Relaxed surfaces of WNi2B2 (C2/m)

Miller indices refer to the conventional cell with roughly a = 9.9 Å, b = 3.0 Å, c = 6.8 Å, beta = 114.1°. A slab's termination, or an adsorbate's site, needn't be the most stable one. Unless it was free, the lattice is the bulk crystal's, which may come from another functional.

A (001) slab (12 B, 12 Ni and 6 W atoms), relaxed in PBEsol:
30
Lattice="3.0672 0 0 -1.5336 5.0576 0 0 0 31.6528" pbc="T T F"
Ni 0 0.345 7.49
Ni 0 3.026 7.682
B 1.533 1.729 8.04
B 1.533 0.009 8.729
W 1.533 3.659 9.63
W 0.001 1.406 9.824
B 0 5.039 10.694
B 0 3.329 11.381
Ni 1.534 2.011 11.762
Ni 1.534 4.756 12.066
Ni 0 3.151 13.472
Ni 1.533 0.838 13.795
B 1.534 4.578 14.156
B 1.534 2.846 14.831
W 0 1.449 15.761
W 0 4.232 15.892
B 1.534 2.835 16.821
B 1.534 1.103 17.497
Ni 1.534 4.843 17.858
Ni 0 2.529 18.181
Ni 1.534 0.925 19.587
Ni 1.533 3.669 19.89
B 0 2.351 20.272
B 0 0.642 20.958
W -0.001 4.275 21.829
W 1.534 2.021 22.023
B 0 0.614 22.923
B 1.534 3.952 23.613
Ni 0 2.655 23.971
Ni 1.534 0.278 24.163

A (20-3) slab (20 B, 20 Ni and 10 W atoms), relaxed in PBEsol:
50
Lattice="3.0672 0 0 -1.5336 13.7608 0 0 0 27.4062" pbc="T T F"
B 0 6.864 7.646
Ni 1.534 8.14 7.643
Ni 0 10.293 8.484
W 1.534 5.663 8.722
B 0 4.138 9.277
B 1.534 9.48 9.485
B 1.534 11.321 9.569
W 0 7.828 9.683
Ni 0 12.635 9.81
Ni 1.534 3.36 10.143
Ni 0 1.221 10.66
Ni 0 5.465 10.867
B 1.534 6.756 11.045
W 0 10.275 11.053
B 1.534 8.605 11.243
B 1.534 0.297 11.632
B 1.534 2.139 11.799
W 1.534 12.405 11.848
Ni 0 3.484 12.139
Ni 0 7.733 12.332
Ni 1.534 5.672 12.889
Ni 1.534 9.968 13.053
W 0 1.065 13.258
B 0 11.332 13.287
B 0 13.168 13.422
B 0 4.8 13.985
W 1.534 3.142 14.148
B 0 6.636 14.119
Ni 1.534 8 14.353
Ni 1.534 12.296 14.517
Ni 0 10.235 15.075
Ni 1.534 0.723 15.268
B 0 2.068 15.607
W 1.534 5.563 15.558
B 0 3.91 15.774
B 1.534 9.363 16.163
W 0 7.693 16.353
B 1.534 11.212 16.361
Ni 0 12.503 16.539
Ni 1.534 2.986 16.746
Ni 0 0.848 17.263
Ni 0 5.333 17.597
W 0 10.14 17.723
B 1.534 6.647 17.838
B 1.534 8.488 17.921
B 1.534 0.069 18.129
W 1.534 12.305 18.684
Ni 0 7.675 18.923
Ni 1.534 9.828 19.763
B 0 11.104 19.76
